Relaxed structures: amorphous Fe66B28Ta6

A learned potential made each cell by melting and quenching, and DFT then relaxed it at 0 K.

A cell of the glass, with its volume free (28 B, 66 Fe and 6 Ta atoms), relaxed in r2SCAN:
100
Lattice="10.0969 0 0 0 10.0969 0 0 0 10.0969" pbc="T T T"
Fe 3.997 7.139 0.124
B 6.606 7.464 0.165
B 4.791 3.753 0.343
Fe 5.734 1.89 0.384
Ta 2.28 8.844 0.45
Fe 7.955 5.775 0.523
B 3.793 0.694 0.6
Fe 5.339 9.204 0.586
B 1.755 6.481 0.703
Fe 9.899 9.956 0.922
Fe 1.613 3.882 1.118
B 9.967 2.117 1.156
Fe 7.37 0.415 1.395
Fe 1.748 1.248 1.359
B 0.559 7.725 1.742
Fe 8.204 3.075 1.815
Fe 9.982 5.635 1.79
B 5.184 0.747 1.971
Fe 3.982 2.461 2.021
Fe 6.1 4.097 1.974
Ta 3.819 5.31 2.021
Fe 6.025 6.8 1.995
B 4.304 7.94 2
Ta 8.404 8.149 2.199
Fe 3.49 9.762 2.457
Fe 2.373 7.385 2.651
Fe 5.969 9.155 2.879
Fe 9.376 0.994 3.003
Fe 7.9 5.387 3.013
Fe 6.607 1.822 3.214
Fe 0.476 3.049 3.217
B 2.624 3.614 3.234
Fe 0.931 9.28 3.182
Fe 1.498 5.267 3.426
B 5.662 5.465 3.613
B 7.737 10.057 3.556
Fe 2.373 1.565 3.655
B 8.613 3.408 3.925
Fe 9.95 7.005 3.981
Fe 4.674 0.745 4.108
B 9.73 4.817 4.058
Fe 4.437 7.63 4.052
Fe 4.48 3.31 4.33
Fe 7.01 7.244 4.288
Fe 3.433 5.425 4.602
B 2.219 7.127 4.616
Fe 6.775 3.845 4.758
Fe 2.716 9.395 4.814
Fe 8.126 1.546 5.117
Fe 6.558 9.581 5.142
Fe 8.994 9.143 5.183
Fe 0.8 1.036 5.336
B 3.361 1.479 5.525
Fe 2.051 3.33 5.456
Fe 8.338 5.446 5.462
Fe 5.526 5.846 5.649
Fe 9.651 3.449 5.836
Fe 1.035 5.659 5.909
B 5.547 7.899 5.858
Fe 1.061 8.148 5.917
B 9.428 7.068 6.099
Fe 5.637 1.708 6.275
Fe 3.47 7.321 6.335
Fe 4.509 9.662 6.333
B 3.955 2.917 6.371
B 5.427 3.856 6.357
Fe 7.418 7.39 6.682
B 0.405 9.723 6.801
Fe 3.46 4.829 7.024
B 0.822 2.418 7.103
Fe 9.306 1.133 7.215
Fe 7.516 3.081 7.178
Fe 7.193 0.083 7.342
Fe 2.715 1.783 7.509
Fe 6.446 5.287 7.649
Fe 2.542 9.41 7.566
Fe 9.244 8.345 7.718
Ta 9.14 5.476 7.989
B 9.49 3.067 8.052
Fe 1.309 4.134 8.137
Ta 5.465 8.09 8.244
Fe 4.981 3.261 8.302
B 4.139 6.277 8.278
Ta 1.826 6.946 8.339
B 6.413 1.758 8.441
Fe 4.584 0.578 8.658
B 7.535 6.976 8.8
Fe 0.578 9.794 8.833
B 2.504 0.672 9.304
Fe 0.768 2.003 9.329
B 6.574 0.26 9.376
Fe 8.409 1.489 9.454
Fe 7.123 3.636 9.576
Fe 3.152 4.941 9.575
Fe 7.987 8.952 9.649
Fe 3.193 2.558 9.772
B 0.793 5.417 9.782
Fe 5.628 5.55 9.856
Fe 9.826 7.368 9.961
Fe 9.512 3.844 10.085

A cell of the glass, with its volume free (28 B, 66 Fe and 6 Ta atoms), relaxed in r2SCAN:
100
Lattice="10.098 0 0 0 10.098 0 0 0 10.098" pbc="T T T"
Fe 0.743 5.078 0
Fe 0.999 0.297 0.116
Fe 9.961 2.742 0.286
B 2.818 5.37 0.342
B 4.619 5.377 0.522
B 5.259 8.015 0.847
Fe 6.454 6.313 0.899
Fe 9.205 6.634 0.869
Fe 7.548 8.511 0.947
Fe 5.618 9.972 0.927
Ta 8.522 0.775 0.953
Fe 3.218 1.191 1.04
Fe 3.944 3.608 1.1
Fe 3.203 8.746 1.362
Fe 5.683 2.028 1.553
B 9.531 4.416 1.618
Fe 0.1 8.754 1.611
B 0.711 1.466 1.789
Fe 7.718 3.178 1.794
B 8.014 5.246 2.044
Fe 1.271 6.593 2.027
B 1.649 0.035 2.067
Ta 1.688 3.758 2.071
Fe 5.763 4.49 2.41
Ta 3.766 6.273 2.539
B 3.934 2.315 2.809
B 8.437 9.125 2.753
Fe 6.015 8.464 2.858
Fe 4.36 0.286 3.006
Fe 9.651 2.653 3.026
Fe 7.12 0.722 3.121
Fe 8.039 7.075 3.052
B 6.004 6.399 3.293
Fe 2.057 1.55 3.37
Fe 2.173 8.814 3.473
Fe 9.972 0.29 3.567
Fe 9.861 5.339 3.617
B 1.944 5.24 3.771
Fe 3.581 3.94 3.899
Fe 0.001 7.977 4.008
Fe 5.732 2.645 4.112
B 7.819 2.59 4.135
Fe 7.485 4.834 4.144
B 1.94 6.904 4.222
Fe 4.283 7.899 4.534
B 9.115 3.57 4.76
Fe 7.985 9.157 4.788
B 3.4 9.77 4.783
Fe 5.271 5.268 4.914
Fe 5.609 10.035 4.956
Fe 3.709 1.726 5.064
B 8.557 6.64 5.07
Fe 6.528 7.346 5.056
B 7.114 1.401 5.221
Ta 1.302 3.373 5.282
Fe 1.59 0.467 5.445
Fe 9.245 1.623 5.521
Fe 2.897 5.63 5.654
Fe 0.452 6.618 5.908
Fe 2.249 8.145 5.998
B 7.081 5.63 6.061
Fe 7.129 3.36 6.266
Fe 9.042 4.859 6.28
Fe 4.364 3.688 6.447
Fe 9.843 9.225 6.36
Fe 3.818 9.816 6.753
Fe 7.759 0.373 6.89
Fe 5.578 1.544 6.876
B 0.703 1.559 6.947
B 1.001 4.985 6.904
Fe 6.09 8.911 6.944
Fe 7.982 7.293 7.072
Ta 4.704 6.895 7.188
Fe 2.734 2.09 7.319
B 2.469 4.155 7.278
B 0.924 7.778 7.663
Fe 0.107 3.43 7.944
Fe 1.481 9.809 7.909
B 5.796 3.381 8.02
Fe 6.766 5.252 8.042
B 2.8 8.139 8.111
Fe 2.188 6.054 8.171
Fe 9.743 6.15 8.309
Fe 9.366 1.058 8.389
B 1.161 1.705 8.689
Fe 4.156 4.658 8.687
Fe 7.572 2.528 8.901
Fe 6.821 0.245 9.034
Ta 9.126 8.714 9.028
Fe 4.46 9.576 9.002
B 2.742 0.975 9.105
Fe 6.305 7.897 9.052
Fe 4.66 1.97 9.202
B 7.905 6.657 9.267
Fe 2.296 3.319 9.451
B 2.609 9.248 9.552
Fe 3.903 7.102 9.714
Fe 1.333 7.641 9.816
Fe 8.391 4.652 9.899
Fe 6.047 3.939 10.048

A cell of the glass, with its volume free (28 B, 66 Fe and 6 Ta atoms), relaxed in r2SCAN:
100
Lattice="10.0889 0 0 0 10.0889 0 0 0 10.0889" pbc="T T T"
Fe 5.156 4.152 0.089
Fe 6.284 9.767 0.178
B 1.903 1.104 0.445
B 1.938 6.885 0.468
B 6.988 3.222 0.699
Fe 1.917 9.061 0.713
B 7.906 6.77 0.935
Fe 4.114 8.315 0.944
Fe 3.7 5.747 0.953
Fe 2.959 3.13 1.082
Fe 8.055 1.492 1.157
Fe 10.013 7.153 1.202
Fe 5.397 1.988 1.342
Fe 0.511 2.569 1.286
Fe 1.212 5.062 1.39
Fe 8.512 9.057 1.394
Ta 8.72 4.51 1.563
B 5.002 10.008 1.825
Fe 6.211 5.597 1.923
Fe 3.143 0.735 2.022
Fe 6.349 8.113 2.137
Fe 0.56 0.431 2.233
B 4.643 4.102 2.192
Fe 2.309 7.158 2.43
B 4.468 6.641 2.743
B 2.171 9.12 2.782
Fe 6.701 0.395 2.912
Fe 6.675 3.111 2.927
B 0.472 6.22 3.022
Fe 8.419 6.673 3.032
B 8.773 0.093 3.158
Fe 8.998 2.193 3.196
Fe 0.24 8.399 3.335
Fe 3.987 2.579 3.392
Fe 4.23 8.732 3.435
Fe 1.396 2.532 3.617
Ta 2.658 4.914 3.557
B 4.591 0.636 3.696
B 7.363 5.01 3.658
Fe 9.656 4.471 3.867
Fe 2.258 0.457 4.181
Fe 6.115 6.99 4.189
Fe 5.271 4.635 4.372
B 3.993 6.603 4.464
Fe 8.191 8.546 4.46
Fe 2.275 8.059 4.723
Fe 9.978 0.466 4.829
Fe 7.762 1.127 5.038
Fe 5.96 9.406 5.028
Fe 5.545 1.978 5.106
B 9.68 2.608 5.1
Fe 0.376 6.417 5.131
Fe 7.596 3.5 5.173
Fe 1.214 3.988 5.526
Fe 7.85 5.886 5.55
Fe 3.458 3.045 5.695
B 0.107 8.568 5.655
B 9.357 4.307 5.93
B 5.268 6.122 5.87
Fe 4.286 7.912 6.032
B 1.436 9.749 5.964
Ta 3.718 0.264 6.158
Fe 1.253 1.748 6.337
Ta 2.963 5.615 6.552
Fe 8.08 9.31 6.707
B 6.724 2.513 6.795
Fe 6.592 7.526 6.91
Fe 5.589 4.359 6.997
Fe 1.733 8.013 6.967
Fe 8.863 1.941 7.064
Fe 9.346 7.195 7.119
Fe 6.165 0.538 7.249
B 4.863 2.17 7.258
B 2.156 3.47 7.313
Fe 7.993 4.232 7.488
B 4.831 6.581 7.545
Fe 0.002 9.866 7.536
B 2.993 1.895 7.553
Fe 0.34 4.322 7.708
B 1.052 6.299 7.835
B 7.74 6.208 8.039
Fe 4.637 8.878 8.208
Fe 2.116 0.004 8.371
B 6.702 8.984 8.388
Fe 3.82 3.493 8.456
B 4.237 5.466 8.712
Fe 8.034 0.474 8.892
Fe 6.445 2.433 8.908
Fe 3.074 7.272 8.853
Fe 1.389 2.337 8.965
Fe 0.687 7.962 9.12
Fe 2.143 5.01 9.223
Fe 8.367 8.044 9.207
Fe 9.516 5.778 9.341
Fe 8.881 2.876 9.414
Ta 4.085 1.042 9.501
Fe 7.326 4.933 9.63
Ta 5.903 6.933 9.572
Fe 0.008 0.321 9.934
B 0.411 4.012 9.893

A cell of the glass, with its volume free (28 B, 66 Fe and 6 Ta atoms), relaxed in r2SCAN:
100
Lattice="10.1064 0 0 0 10.1064 0 0 0 10.1064" pbc="T T T"
Fe 9.268 5.234 0.113
Fe 3.916 0.941 0.181
Fe 6.493 1.293 0.327
Fe 1.691 4.712 0.305
Fe 4.909 7.172 0.253
Fe 6.836 3.781 0.404
B 2.014 2.493 0.53
B 2.236 9.716 0.715
B 3.728 5.508 0.797
Fe 2.325 7.231 0.935
Fe 6.334 8.936 0.88
B 5.588 5.333 1.046
Fe 8.669 9.513 0.998
Fe 0.437 0.953 1.067
Fe 9.88 7.277 1.083
Fe 8.567 2.272 1.284
Ta 4.256 3.221 1.546
Fe 7.293 6.593 1.579
B 8.37 4.331 1.753
Fe 3.859 8.894 1.797
Fe 0.53 3.478 1.98
Fe 2.492 1.211 2.068
B 6.513 2.408 2.147
Fe 2.454 5.243 2.437
Fe 5.19 0.654 2.481
Fe 0.894 9.092 2.467
Fe 4.676 6.227 2.64
Fe 9.521 5.601 2.746
B 0.967 6.919 2.758
Fe 6.555 4.506 2.877
Ta 7.746 0.572 3.061
B 2.327 3.111 3.094
Fe 8.66 7.952 3.209
Fe 6.003 8.555 3.298
B 2.727 9.72 3.301
Fe 8.647 3.306 3.613
Fe 2.633 7.608 3.603
Ta 0.538 1.631 3.912
Fe 3.96 4.018 4.074
Fe 5.998 2.526 4.177
Fe 6.855 6.497 4.191
Ta 3.639 1.522 4.297
Fe 1.381 5.198 4.397
B 3.413 5.898 4.35
B 4.658 7.126 4.506
Fe 4.141 9.107 4.65
B 2.044 3.168 4.838
Fe 0.527 7.428 4.833
Fe 9.407 9.63 4.76
B 7.409 9.074 4.872
Fe 8.968 5.52 4.99
Fe 1.74 9.628 5.079
Fe 8.086 1.586 5.439
Fe 7.301 3.947 5.586
Fe 5.12 5.334 5.58
Fe 5.785 0.353 5.775
Fe 0.084 3.506 5.796
Fe 8.523 7.603 5.992
Fe 5.956 7.95 5.955
B 3.495 0.199 6.196
B 0.621 5.677 6.23
B 6.973 6.023 6.314
Fe 2.455 4.385 6.424
Ta 2.994 7.044 6.352
B 0.19 8.903 6.375
Fe 2.252 1.8 6.455
Fe 4.77 2.875 6.451
Fe 0.072 0.939 6.685
B 4.298 8.962 6.994
Fe 7.952 9.596 7.101
B 4.157 4.931 7.421
Fe 8.637 5.527 7.425
Fe 2.046 9.31 7.398
Fe 8.787 2.802 7.512
B 0.854 2.718 7.639
Fe 0.409 7.253 7.558
B 7.194 7.309 7.574
Fe 6.321 4.206 7.702
Fe 5.157 6.713 7.845
Fe 6.687 1.513 7.871
Fe 4.336 0.847 7.955
B 10.043 9.423 8.008
Fe 0.697 4.791 8.124
Fe 5.901 8.928 8.387
Ta 3.01 3.136 8.666
B 2.011 7.633 8.66
B 8.143 4.182 8.886
Fe 2.986 5.954 8.878
Fe 1.648 0.924 8.955
Fe 8.59 8 8.992
Fe 9.057 0.754 9.118
Fe 3.544 8.829 9.23
B 5.192 2.569 9.322
B 7.411 9.798 9.342
B 8.029 2.513 9.39
Fe 4.868 4.677 9.403
Fe 7.018 6.061 9.354
B 0.86 6.518 9.516
Fe 0.175 2.869 9.581
Fe 0.76 8.844 9.763
